Relaxed structures from a DFT study of MeSO3H adsorbed on TiN(111), with a full layer of NH in the places of the next N

They can include metastable forms and reference structures, such as a clean host or a free molecule. Learned potentials proposed many of the starting structures, and made any amorphous part.

A slab (CH16N48O15STi48), relaxed in r2SCAN+rVV10 with the first 48 atoms held:
129
Lattice="10.3475 0 0 -5.1737 8.9612 0 0 0 31" pbc="T T F"
O 1.725 0 5
O 6.898 0 5
O -0.862 1.494 5
O 4.311 1.494 5
O 1.725 2.987 5
O 6.898 2.987 5
O -0.862 4.481 5
O 4.311 4.481 5
O -3.449 5.974 5
O 1.725 5.974 5
O -0.862 7.468 5
O 4.311 7.468 5
Ti 3.449 0 5.95
Ti 8.623 0 5.95
Ti 0.862 1.494 5.95
Ti 6.036 1.494 5.95
Ti -1.725 2.987 5.95
Ti 3.449 2.987 5.95
Ti 0.862 4.481 5.95
Ti 6.036 4.481 5.95
Ti -1.725 5.974 5.95
Ti 3.449 5.974 5.95
Ti -4.311 7.468 5.95
Ti 0.862 7.468 5.95
N 0 0 7.17
N 5.174 0 7.17
N 2.587 1.494 7.17
N 7.761 1.494 7.17
N 0 2.987 7.17
N 5.174 2.987 7.17
N -2.587 4.481 7.17
N 2.587 4.481 7.17
N 0 5.974 7.17
N 5.174 5.974 7.17
N -2.587 7.468 7.17
N 2.587 7.468 7.17
Ti 1.725 0 8.389
Ti 6.898 0 8.389
Ti -0.862 1.494 8.389
Ti 4.311 1.494 8.389
Ti 1.725 2.987 8.389
Ti 6.898 2.987 8.389
Ti -0.862 4.481 8.389
Ti 4.311 4.481 8.389
Ti -3.449 5.974 8.389
Ti 1.725 5.974 8.389
Ti -0.862 7.468 8.389
Ti 4.311 7.468 8.389
N 3.45 -0.001 9.613
N 8.62 0.007 9.611
N 0.861 1.494 9.613
N 6.035 1.494 9.613
N -1.724 2.988 9.612
N 3.446 2.981 9.611
N 0.863 4.479 9.61
N 6.036 4.479 9.61
N -1.72 5.974 9.609
N 3.449 5.974 9.608
N -4.311 7.47 9.61
N 0.862 7.47 9.61
Ti 5.174 0 10.832
Ti 10.342 -0.001 10.835
Ti 2.583 1.484 10.846
Ti 7.756 1.506 10.846
Ti 0.001 2.99 10.832
Ti 5.168 2.991 10.837
Ti -2.585 4.488 10.837
Ti 2.592 4.476 10.828
Ti 0.006 5.975 10.835
Ti 5.173 5.975 10.819
Ti -2.585 7.462 10.835
Ti 2.591 7.473 10.828
N 4.312 4.486 12.046
N -3.443 5.975 12.044
N 1.716 5.975 12.036
N 4.311 7.465 12.045
N 6.899 0.002 12.054
N -0.861 1.491 12.059
N 4.313 1.497 12.059
N 1.725 2.985 12.055
N 6.898 2.995 12.056
N -0.862 4.48 12.056
N -0.862 7.469 12.055
N -3.45 8.954 12.055
Ti 6.074 4.465 13.235
Ti 3.41 5.977 13.233
Ti -4.271 7.492 13.235
Ti 3.458 0.006 13.303
Ti 0.857 1.489 13.302
Ti 6.03 1.508 13.303
Ti -1.718 2.99 13.303
Ti 3.448 3.004 13.308
Ti 0.871 4.478 13.29
Ti -1.704 5.979 13.305
Ti 0.872 7.479 13.289
Ti 3.448 8.952 13.309
N 2.585 4.485 14.341
N 2.585 7.466 14.338
N 5.176 0.006 14.359
N 2.587 1.494 14.357
N 7.761 1.494 14.356
N 0.002 2.983 14.359
N 5.178 3.009 14.354
N -2.586 4.484 14.353
N 0.014 5.976 14.356
N -2.587 7.466 14.353
N 5.179 8.94 14.352
N 5.113 5.972 14.479
H 5.086 5.208 15.176
H 5.108 6.74 15.172
H 2.593 7.289 15.348
H 2.582 1.516 15.372
H 7.759 1.451 15.371
H 0.022 3.001 15.374
H 5.142 3.054 15.371
H 7.691 4.492 15.366
H 2.598 4.643 15.352
H 0.1 5.97 15.369
H -2.658 7.447 15.366
H 0.024 8.93 15.373
H 5.142 8.878 15.369
O 4.659 4.766 17.02
O 2.566 6.026 17
O 4.702 7.213 17.007
S 3.972 6.004 17.417
C 3.967 6.016 19.191
H 3.433 5.133 19.536
H 4.998 5.999 19.537
H 3.466 6.922 19.524

A slab (CH16N48O15STi48), relaxed in r2SCAN+rVV10 with the first 48 atoms held:
129
Lattice="10.3475 0 0 -5.1737 8.9612 0 0 0 31" pbc="T T F"
O 1.725 0 5
O 6.898 0 5
O -0.862 1.494 5
O 4.311 1.494 5
O 1.725 2.987 5
O 6.898 2.987 5
O -0.862 4.481 5
O 4.311 4.481 5
O -3.449 5.974 5
O 1.725 5.974 5
O -0.862 7.468 5
O 4.311 7.468 5
Ti 3.449 0 5.95
Ti 8.623 0 5.95
Ti 0.862 1.494 5.95
Ti 6.036 1.494 5.95
Ti -1.725 2.987 5.95
Ti 3.449 2.987 5.95
Ti 0.862 4.481 5.95
Ti 6.036 4.481 5.95
Ti -1.725 5.974 5.95
Ti 3.449 5.974 5.95
Ti -4.311 7.468 5.95
Ti 0.862 7.468 5.95
N 0 0 7.17
N 5.174 0 7.17
N 2.587 1.494 7.17
N 7.761 1.494 7.17
N 0 2.987 7.17
N 5.174 2.987 7.17
N -2.587 4.481 7.17
N 2.587 4.481 7.17
N 0 5.974 7.17
N 5.174 5.974 7.17
N -2.587 7.468 7.17
N 2.587 7.468 7.17
Ti 1.725 0 8.389
Ti 6.898 0 8.389
Ti -0.862 1.494 8.389
Ti 4.311 1.494 8.389
Ti 1.725 2.987 8.389
Ti 6.898 2.987 8.389
Ti -0.862 4.481 8.389
Ti 4.311 4.481 8.389
Ti -3.449 5.974 8.389
Ti 1.725 5.974 8.389
Ti -0.862 7.468 8.389
Ti 4.311 7.468 8.389
N 3.448 -0.001 9.612
N 8.623 -0.001 9.608
N 0.864 1.494 9.609
N 6.034 1.494 9.609
N -1.724 2.989 9.608
N 3.45 2.988 9.612
N 0.865 4.482 9.611
N 6.036 4.482 9.612
N -1.725 5.975 9.611
N 3.45 5.974 9.613
N -4.312 7.468 9.613
N 0.862 7.466 9.611
Ti -0.004 0.008 10.833
Ti 5.174 0.002 10.831
Ti 2.586 1.493 10.835
Ti 7.76 1.492 10.822
Ti 0.002 2.99 10.827
Ti 5.174 2.986 10.837
Ti -2.585 4.485 10.833
Ti 2.589 4.481 10.841
Ti 0.003 5.973 10.836
Ti 5.178 5.971 10.846
Ti -2.585 7.465 10.842
Ti 2.587 7.471 10.832
N 1.725 0.003 12.049
N 6.899 0 12.049
N -0.864 1.497 12.046
N 6.895 2.99 12.04
N -0.861 4.486 12.047
N 4.309 7.471 12.049
N 4.311 1.495 12.051
N 1.727 2.988 12.054
N 4.313 4.479 12.061
N -3.444 5.969 12.063
N 1.724 5.975 12.053
N -0.863 7.462 12.055
Ti -1.716 2.976 13.233
Ti 3.458 0.01 13.282
Ti 8.625 0.005 13.291
Ti 0.872 1.502 13.287
Ti 6.048 1.492 13.272
Ti 3.465 2.997 13.305
Ti 0.856 4.478 13.286
Ti 6.03 4.489 13.301
Ti -1.73 5.973 13.31
Ti 3.443 5.984 13.288
Ti -4.307 7.485 13.274
Ti 0.857 7.464 13.287
N 7.762 1.504 14.349
N -0.008 2.988 14.35
N 5.164 5.988 14.344
N 0.002 0.003 14.355
N 5.177 0.002 14.351
N 2.59 1.494 14.359
N 5.183 2.983 14.362
N 2.583 4.484 14.357
N 7.744 4.495 14.406
N 0 5.971 14.363
N -2.586 7.48 14.35
N 2.587 7.471 14.358
H 7.943 3.916 15.225
H -0.004 0.008 15.37
H 5.185 0.004 15.366
H 2.586 1.476 15.373
H 7.742 1.53 15.364
H 5.322 2.869 15.361
H -0.042 2.96 15.364
H 2.52 4.48 15.37
H -0.027 5.952 15.378
H 5.164 6.097 15.351
H -2.582 7.529 15.364
H 2.562 7.484 15.373
H -3.089 5.381 15.762
H 4.582 4.439 16.68
O -3.256 5.735 16.712
O 7.12 3.316 17.115
C 4.942 4.625 17.692
S 6.711 4.573 17.695
H 4.628 5.604 18.05
H 4.598 3.849 18.374
O 7.173 4.939 18.993

A slab (CH16N48O15STi48), relaxed in r2SCAN+rVV10 with the first 48 atoms held:
129
Lattice="10.3475 0 0 -5.1737 8.9612 0 0 0 31" pbc="T T F"
O 1.725 0 5
O 6.898 0 5
O -0.862 1.494 5
O 4.311 1.494 5
O 1.725 2.987 5
O 6.898 2.987 5
O -0.862 4.481 5
O 4.311 4.481 5
O -3.449 5.974 5
O 1.725 5.974 5
O -0.862 7.468 5
O 4.311 7.468 5
Ti 3.449 0 5.95
Ti 8.623 0 5.95
Ti 0.862 1.494 5.95
Ti 6.036 1.494 5.95
Ti -1.725 2.987 5.95
Ti 3.449 2.987 5.95
Ti 0.862 4.481 5.95
Ti 6.036 4.481 5.95
Ti -1.725 5.974 5.95
Ti 3.449 5.974 5.95
Ti -4.311 7.468 5.95
Ti 0.862 7.468 5.95
N 0 0 7.17
N 5.174 0 7.17
N 2.587 1.494 7.17
N 7.761 1.494 7.17
N 0 2.987 7.17
N 5.174 2.987 7.17
N -2.587 4.481 7.17
N 2.587 4.481 7.17
N 0 5.974 7.17
N 5.174 5.974 7.17
N -2.587 7.468 7.17
N 2.587 7.468 7.17
Ti 1.725 0 8.389
Ti 6.898 0 8.389
Ti -0.862 1.494 8.389
Ti 4.311 1.494 8.389
Ti 1.725 2.987 8.389
Ti 6.898 2.987 8.389
Ti -0.862 4.481 8.389
Ti 4.311 4.481 8.389
Ti -3.449 5.974 8.389
Ti 1.725 5.974 8.389
Ti -0.862 7.468 8.389
Ti 4.311 7.468 8.389
N 3.447 0.007 9.609
N 0.862 1.495 9.612
N 6.035 1.494 9.613
N 3.45 2.989 9.613
N 8.62 2.981 9.612
N 0.863 4.479 9.61
N 6.037 4.48 9.611
N -1.725 5.974 9.608
N 3.454 5.974 9.61
N -4.312 7.469 9.61
N 0.862 7.469 9.611
N 3.449 8.96 9.612
Ti 5.166 0.001 10.833
Ti 10.344 0.002 10.829
Ti 2.583 1.506 10.842
Ti 7.756 1.483 10.846
Ti -0.002 2.99 10.837
Ti 5.177 2.99 10.834
Ti -2.582 4.476 10.83
Ti 2.586 4.488 10.84
Ti 0 5.973 10.821
Ti 5.181 5.974 10.837
Ti -2.581 7.472 10.828
Ti 2.589 7.46 10.834
N 1.725 0.004 12.048
N -0.859 4.488 12.048
N 1.73 5.974 12.048
N 6.891 5.974 12.039
N -0.863 7.466 12.044
N -0.861 1.496 12.057
N 4.314 1.492 12.057
N 1.726 2.993 12.056
N 6.898 2.987 12.057
N 4.314 4.481 12.058
N 4.311 7.47 12.054
N 1.721 8.952 12.056
Ti 0.9 4.466 13.248
Ti -1.768 5.99 13.24
Ti 0.897 7.498 13.229
Ti 8.633 0.006 13.305
Ti 0.858 1.508 13.297
Ti 6.033 1.491 13.307
Ti -1.725 3.001 13.294
Ti 3.455 2.991 13.3
Ti 6.047 4.482 13.302
Ti 3.466 5.981 13.306
Ti -4.304 7.482 13.282
Ti -1.724 8.957 13.306
N -2.587 4.49 14.345
N -2.59 7.475 14.328
N 0.005 8.943 14.349
N 0.003 0.006 14.358
N 2.587 1.494 14.355
N 7.762 1.496 14.356
N 0 3.007 14.354
N 5.177 2.984 14.361
N 2.591 4.484 14.354
N 5.184 5.981 14.355
N 2.582 7.467 14.353
N -0.056 5.944 14.489
H -0.281 5.215 15.182
H 0.083 6.698 15.185
H 2.586 1.439 15.369
H 7.76 1.511 15.371
H -0.024 3.014 15.371
H 5.187 2.989 15.376
H 2.532 4.498 15.368
H -2.489 4.562 15.36
H 5.271 5.997 15.368
H -2.619 7.352 15.351
H 2.517 7.463 15.367
H -5.134 8.921 15.372
H -0.043 8.852 15.364
O -1.016 4.944 16.985
O -0.302 7.284 16.98
O -2.68 6.729 17.127
S -1.31 6.314 17.435
C -1.188 6.282 19.204
H -0.18 5.974 19.473
H -1.92 5.573 19.584
H -1.396 7.283 19.577

A slab (CH16N48O15STi48), relaxed in r2SCAN+rVV10 with the first 48 atoms held:
129
Lattice="10.3475 0 0 -5.1737 8.9612 0 0 0 31" pbc="T T F"
O 1.725 0 5
O 6.898 0 5
O -0.862 1.494 5
O 4.311 1.494 5
O 1.725 2.987 5
O 6.898 2.987 5
O -0.862 4.481 5
O 4.311 4.481 5
O -3.449 5.974 5
O 1.725 5.974 5
O -0.862 7.468 5
O 4.311 7.468 5
Ti 3.449 0 5.95
Ti 8.623 0 5.95
Ti 0.862 1.494 5.95
Ti 6.036 1.494 5.95
Ti -1.725 2.987 5.95
Ti 3.449 2.987 5.95
Ti 0.862 4.481 5.95
Ti 6.036 4.481 5.95
Ti -1.725 5.974 5.95
Ti 3.449 5.974 5.95
Ti -4.311 7.468 5.95
Ti 0.862 7.468 5.95
N 0 0 7.17
N 5.174 0 7.17
N 2.587 1.494 7.17
N 7.761 1.494 7.17
N 0 2.987 7.17
N 5.174 2.987 7.17
N -2.587 4.481 7.17
N 2.587 4.481 7.17
N 0 5.974 7.17
N 5.174 5.974 7.17
N -2.587 7.468 7.17
N 2.587 7.468 7.17
Ti 1.725 0 8.389
Ti 6.898 0 8.389
Ti -0.862 1.494 8.389
Ti 4.311 1.494 8.389
Ti 1.725 2.987 8.389
Ti 6.898 2.987 8.389
Ti -0.862 4.481 8.389
Ti 4.311 4.481 8.389
Ti -3.449 5.974 8.389
Ti 1.725 5.974 8.389
Ti -0.862 7.468 8.389
Ti 4.311 7.468 8.389
N 3.45 -0.001 9.613
N 8.623 -0.001 9.609
N 0.864 1.493 9.611
N 6.035 1.494 9.608
N -1.725 2.99 9.608
N 3.449 2.987 9.611
N 0.862 4.481 9.611
N 6.035 4.483 9.612
N -1.725 5.976 9.612
N 3.45 5.973 9.611
N -4.311 7.467 9.612
N 0.862 7.467 9.609
Ti 5.183 0 10.835
Ti 2.584 1.493 10.84
Ti 7.759 1.5 10.824
Ti -0.004 2.99 10.83
Ti 5.173 2.987 10.832
Ti -2.585 4.479 10.832
Ti 2.587 4.479 10.837
Ti 0.001 5.977 10.833
Ti 5.171 5.977 10.842
Ti -2.59 7.469 10.844
Ti 2.588 7.465 10.831
Ti -5.171 8.959 10.834
N 6.902 0 12.046
N -0.86 1.497 12.038
N 4.314 1.494 12.05
N 6.9 2.986 12.05
N 1.724 2.989 12.05
N -0.862 4.48 12.051
N 4.312 4.481 12.054
N 1.724 5.973 12.054
N 6.892 5.982 12.058
N -0.861 7.467 12.05
N 4.315 7.463 12.053
N -3.455 8.96 12.062
Ti 3.433 8.958 13.23
Ti 3.456 0.007 13.283
Ti 0.878 1.507 13.277
Ti 6.045 1.496 13.288
Ti -1.721 2.982 13.285
Ti 3.463 2.994 13.287
Ti 0.861 4.472 13.292
Ti 6.041 4.488 13.284
Ti -1.724 5.974 13.283
Ti 3.445 5.981 13.297
Ti -4.319 7.481 13.321
Ti 0.857 7.464 13.288
N 2.599 1.502 14.345
N 0.024 0.014 14.409
N 7.772 1.484 14.351
N -0.003 2.98 14.359
N 5.18 2.987 14.355
N -2.586 4.479 14.351
N 2.588 4.479 14.357
N -0.003 5.973 14.355
N 5.172 5.972 14.365
N -2.58 7.464 14.351
N 2.587 7.474 14.351
N 0.003 8.96 14.355
H 9.744 0.265 15.178
H 5.162 0.001 15.37
H 2.592 1.495 15.36
H 7.792 1.482 15.367
H -0.044 2.901 15.372
H 5.182 2.966 15.37
H 2.567 4.448 15.371
H 7.779 4.442 15.365
H -0.01 5.947 15.37
H 5.189 5.929 15.378
H -2.532 7.439 15.365
H 2.543 7.516 15.364
H -4.2 8.882 15.714
O -3.784 8.904 16.673
O 9.598 1.053 17.119
H 4.37 7.23 17.201
S 0.298 0.276 17.74
C 4.797 7.644 18.114
H 5.593 7.01 18.498
O 0.961 0.785 18.895
H 4.024 7.785 18.867

A slab (CH16N48O15STi48), relaxed in r2SCAN+rVV10 with the first 48 atoms held:
129
Lattice="10.3475 0 0 -5.1737 8.9612 0 0 0 31" pbc="T T F"
O 1.725 0 5
O 6.898 0 5
O -0.862 1.494 5
O 4.311 1.494 5
O 1.725 2.987 5
O 6.898 2.987 5
O -0.862 4.481 5
O 4.311 4.481 5
O -3.449 5.974 5
O 1.725 5.974 5
O -0.862 7.468 5
O 4.311 7.468 5
Ti 3.449 0 5.95
Ti 8.623 0 5.95
Ti 0.862 1.494 5.95
Ti 6.036 1.494 5.95
Ti -1.725 2.987 5.95
Ti 3.449 2.987 5.95
Ti 0.862 4.481 5.95
Ti 6.036 4.481 5.95
Ti -1.725 5.974 5.95
Ti 3.449 5.974 5.95
Ti -4.311 7.468 5.95
Ti 0.862 7.468 5.95
N 0 0 7.17
N 5.174 0 7.17
N 2.587 1.494 7.17
N 7.761 1.494 7.17
N 0 2.987 7.17
N 5.174 2.987 7.17
N -2.587 4.481 7.17
N 2.587 4.481 7.17
N 0 5.974 7.17
N 5.174 5.974 7.17
N -2.587 7.468 7.17
N 2.587 7.468 7.17
Ti 1.725 0 8.389
Ti 6.898 0 8.389
Ti -0.862 1.494 8.389
Ti 4.311 1.494 8.389
Ti 1.725 2.987 8.389
Ti 6.898 2.987 8.389
Ti -0.862 4.481 8.389
Ti 4.311 4.481 8.389
Ti -3.449 5.974 8.389
Ti 1.725 5.974 8.389
Ti -0.862 7.468 8.389
Ti 4.311 7.468 8.389
N 3.448 0 9.61
N 0.863 1.494 9.613
N 6.037 1.494 9.608
N -1.722 2.986 9.61
N 3.445 2.993 9.612
N 0.861 4.481 9.612
N 6.034 4.482 9.61
N -1.726 5.971 9.608
N 3.449 5.975 9.613
N -4.31 7.467 9.612
N 0.863 7.467 9.61
N 3.457 8.96 9.611
Ti 5.175 0.002 10.819
Ti 2.592 1.498 10.836
Ti 7.764 1.488 10.827
Ti -0.001 2.988 10.832
Ti 5.168 2.987 10.827
Ti 2.579 4.49 10.846
Ti 7.759 4.477 10.834
Ti -0.007 5.978 10.836
Ti 5.175 5.974 10.832
Ti -2.579 7.463 10.836
Ti 2.589 7.474 10.836
Ti -5.161 8.96 10.846
N 6.895 0.003 12.045
N 4.316 1.492 12.046
N 6.903 2.995 12.034
N -0.865 7.463 12.045
N -0.861 1.492 12.055
N 1.727 2.984 12.059
N -0.862 4.48 12.055
N 4.31 4.481 12.055
N -3.45 5.974 12.055
N 1.719 5.979 12.056
N 4.309 7.468 12.059
N -3.441 8.958 12.056
Ti 6.059 1.533 13.234
Ti 0.861 7.427 13.234
Ti -1.758 8.94 13.234
Ti 8.616 0.014 13.309
Ti 0.878 1.5 13.304
Ti -1.719 2.982 13.288
Ti 3.465 2.988 13.309
Ti 0.864 4.479 13.303
Ti 6.029 4.482 13.289
Ti -1.732 5.961 13.304
Ti 3.447 5.991 13.304
Ti 6.034 7.468 13.303
N 7.76 1.496 14.34
N 5.178 2.987 14.341
N 0 0 14.356
N 2.604 1.479 14.353
N 0.004 2.983 14.359
N 2.587 4.481 14.357
N 7.754 4.468 14.356
N -0.002 5.975 14.353
N 5.169 5.976 14.359
N -2.585 7.466 14.353
N 2.567 7.474 14.352
N 5.207 0.053 14.478
H 4.548 0.44 15.176
H 0.706 8.645 15.172
H 7.603 1.565 15.349
H 10.313 0.008 15.371
H 2.662 1.472 15.37
H 5.313 2.882 15.35
H -0.039 2.968 15.373
H 7.706 4.383 15.368
H 2.611 4.456 15.371
H 5.176 5.932 15.373
H 0.015 6.033 15.367
H -2.545 7.509 15.367
H 2.53 7.525 15.369
O 4.371 1.015 17.022
O 6.488 2.233 17.004
O 1.315 8.751 17.006
S 5.786 1.014 17.419
C 5.798 1.008 19.193
H 5.284 0.113 19.536
H 6.834 1.007 19.526
H 5.285 1.902 19.54

A slab (CH16N48O15STi48), relaxed in r2SCAN+rVV10 with the first 48 atoms held:
129
Lattice="10.3475 0 0 -5.1737 8.9612 0 0 0 31" pbc="T T F"
O 1.725 0 5
O 6.898 0 5
O -0.862 1.494 5
O 4.311 1.494 5
O 1.725 2.987 5
O 6.898 2.987 5
O -0.862 4.481 5
O 4.311 4.481 5
O -3.449 5.974 5
O 1.725 5.974 5
O -0.862 7.468 5
O 4.311 7.468 5
Ti 3.449 0 5.95
Ti 8.623 0 5.95
Ti 0.862 1.494 5.95
Ti 6.036 1.494 5.95
Ti -1.725 2.987 5.95
Ti 3.449 2.987 5.95
Ti 0.862 4.481 5.95
Ti 6.036 4.481 5.95
Ti -1.725 5.974 5.95
Ti 3.449 5.974 5.95
Ti -4.311 7.468 5.95
Ti 0.862 7.468 5.95
N 0 0 7.17
N 5.174 0 7.17
N 2.587 1.494 7.17
N 7.761 1.494 7.17
N 0 2.987 7.17
N 5.174 2.987 7.17
N -2.587 4.481 7.17
N 2.587 4.481 7.17
N 0 5.974 7.17
N 5.174 5.974 7.17
N -2.587 7.468 7.17
N 2.587 7.468 7.17
Ti 1.725 0 8.389
Ti 6.898 0 8.389
Ti -0.862 1.494 8.389
Ti 4.311 1.494 8.389
Ti 1.725 2.987 8.389
Ti 6.898 2.987 8.389
Ti -0.862 4.481 8.389
Ti 4.311 4.481 8.389
Ti -3.449 5.974 8.389
Ti 1.725 5.974 8.389
Ti -0.862 7.468 8.389
Ti 4.311 7.468 8.389
N 3.45 0 9.608
N 8.622 0.001 9.611
N 0.859 1.499 9.606
N 6.036 1.492 9.613
N 3.449 2.989 9.611
N 8.62 2.987 9.611
N 0.864 4.483 9.611
N 6.034 4.475 9.613
N -1.723 5.972 9.611
N 3.451 5.975 9.613
N -4.311 7.467 9.608
N 0.869 7.467 9.613
Ti 0.005 0.005 10.825
Ti 2.581 1.493 10.825
Ti 7.758 1.493 10.832
Ti -0.006 2.998 10.834
Ti 5.167 2.982 10.845
Ti 2.59 4.483 10.831
Ti 7.757 4.481 10.841
Ti 0.003 5.977 10.841
Ti 5.184 5.973 10.835
Ti -2.584 7.465 10.82
Ti 2.598 7.472 10.846
Ti -0.002 8.954 10.834
N 1.725 0.002 12.032
N 9.482 1.494 12.047
N 1.727 2.991 12.046
N 6.897 0.001 12.059
N 4.305 1.49 12.051
N 6.896 2.987 12.059
N -0.857 4.473 12.052
N 4.311 4.483 12.06
N -3.445 5.977 12.051
N 1.725 5.976 12.059
N -0.866 7.466 12.05
N 4.319 7.472 12.053
Ti 3.452 0.053 13.234
Ti 5.998 7.492 13.232
Ti 8.637 0.008 13.309
Ti 0.861 1.503 13.268
Ti 6.045 1.492 13.298
Ti -1.723 2.995 13.301
Ti 3.442 2.984 13.308
Ti 0.861 4.489 13.301
Ti 6.034 4.489 13.308
Ti -1.707 5.947 13.251
Ti 3.453 5.97 13.298
Ti 0.862 7.479 13.309
N 0.006 0.002 14.337
N 2.584 1.491 14.336
N 7.762 1.494 14.362
N 0.002 2.985 14.352
N 5.173 2.986 14.356
N 2.586 4.48 14.362
N 7.759 4.481 14.354
N 0.001 5.977 14.353
N 5.185 5.988 14.352
N 2.589 7.469 14.356
N -0.018 8.959 14.352
N -2.552 7.406 14.493
H -3.248 7.087 15.187
H -1.92 7.844 15.184
H 0.151 0.051 15.349
H 2.449 1.39 15.346
H 5.056 0.038 15.365
H 7.776 1.482 15.377
H 0.055 2.88 15.362
H 5.146 2.961 15.371
H -2.582 4.535 15.368
H 2.575 4.452 15.376
H -0.063 5.993 15.367
H 5.19 6.085 15.366
H 2.605 7.47 15.371
O 1.315 0.786 16.992
O -3.893 7.305 17.017
O -1.758 8.502 17.01
S -3.171 8.522 17.414
C -3.172 8.534 19.188
H 2.531 0.462 19.524
H -2.668 7.635 19.536
H -4.205 8.55 19.529

A slab (CH16N48O15STi48), relaxed in r2SCAN+rVV10 with the first 48 atoms held:
129
Lattice="10.3475 0 0 -5.1737 8.9612 0 0 0 31" pbc="T T F"
O 1.725 0 5
O 6.898 0 5
O -0.862 1.494 5
O 4.311 1.494 5
O 1.725 2.987 5
O 6.898 2.987 5
O -0.862 4.481 5
O 4.311 4.481 5
O -3.449 5.974 5
O 1.725 5.974 5
O -0.862 7.468 5
O 4.311 7.468 5
Ti 3.449 0 5.95
Ti 8.623 0 5.95
Ti 0.862 1.494 5.95
Ti 6.036 1.494 5.95
Ti -1.725 2.987 5.95
Ti 3.449 2.987 5.95
Ti 0.862 4.481 5.95
Ti 6.036 4.481 5.95
Ti -1.725 5.974 5.95
Ti 3.449 5.974 5.95
Ti -4.311 7.468 5.95
Ti 0.862 7.468 5.95
N 0 0 7.17
N 5.174 0 7.17
N 2.587 1.494 7.17
N 7.761 1.494 7.17
N 0 2.987 7.17
N 5.174 2.987 7.17
N -2.587 4.481 7.17
N 2.587 4.481 7.17
N 0 5.974 7.17
N 5.174 5.974 7.17
N -2.587 7.468 7.17
N 2.587 7.468 7.17
Ti 1.725 0 8.389
Ti 6.898 0 8.389
Ti -0.862 1.494 8.389
Ti 4.311 1.494 8.389
Ti 1.725 2.987 8.389
Ti 6.898 2.987 8.389
Ti -0.862 4.481 8.389
Ti 4.311 4.481 8.389
Ti -3.449 5.974 8.389
Ti 1.725 5.974 8.389
Ti -0.862 7.468 8.389
Ti 4.311 7.468 8.389
N 3.456 0.001 9.614
N 8.623 0.001 9.608
N 0.864 1.497 9.612
N 6.037 1.493 9.613
N -1.727 2.993 9.613
N 3.451 2.986 9.612
N 0.859 4.481 9.612
N 6.036 4.48 9.61
N -1.726 5.976 9.613
N 3.446 5.969 9.605
N -4.311 7.469 9.608
N 0.862 7.467 9.61
Ti 0.003 0.005 10.82
Ti 2.59 1.493 10.84
Ti 7.769 1.497 10.833
Ti -0.003 2.989 10.841
Ti 5.177 2.984 10.831
Ti 2.582 4.473 10.834
Ti 7.753 4.488 10.845
Ti -0.003 5.977 10.833
Ti 5.167 5.978 10.827
Ti -2.588 7.476 10.835
Ti 2.593 7.463 10.826
Ti 0.011 8.959 10.846
N 4.312 4.477 12.046
N 1.723 5.975 12.049
N 4.312 7.467 12.034
N 1.719 0.002 12.051
N -0.858 1.494 12.05
N 4.312 1.492 12.059
N 1.729 2.995 12.052
N 6.898 2.985 12.058
N -0.863 4.481 12.059
N 6.892 5.977 12.051
N -0.864 7.468 12.06
N 1.733 8.959 12.051
Ti 6.036 7.421 13.237
Ti 3.411 8.945 13.223
Ti 0.879 1.529 13.256
Ti 6.04 1.506 13.3
Ti 3.448 2.988 13.3
Ti 8.621 2.987 13.308
Ti 0.864 4.482 13.3
Ti 6.029 4.492 13.304
Ti -1.718 5.984 13.299
Ti 3.447 5.976 13.277
Ti 0.873 7.468 13.306
Ti -1.725 8.958 13.307
N 5.173 5.973 14.332
N 2.593 7.468 14.339
N 5.177 0 14.357
N 2.586 1.491 14.354
N 7.773 1.478 14.352
N -0.002 2.989 14.354
N 5.173 2.989 14.361
N -2.588 4.482 14.355
N 2.59 4.483 14.354
N 0 5.976 14.361
N -2.603 7.47 14.35
N 0.044 0.056 14.494
H 9.656 0.294 15.181
H -4.475 8.627 15.193
H 5.031 6.033 15.349
H 7.768 1.375 15.365
H 2.533 1.466 15.368
H 0.007 2.922 15.367
H 5.16 3.012 15.376
H 7.726 4.493 15.37
H 2.648 4.569 15.365
H 0.012 5.973 15.376
H -2.712 7.423 15.363
H 2.708 7.493 15.354
H 0.012 8.947 15.372
O -4.273 7.968 17.005
O 3.787 8.838 16.97
O 4.175 6.429 17.052
S 4.679 7.756 17.415
C 4.676 7.822 19.188
H 3.655 7.669 19.533
H 5.042 8.799 19.495
H 5.327 7.034 19.56
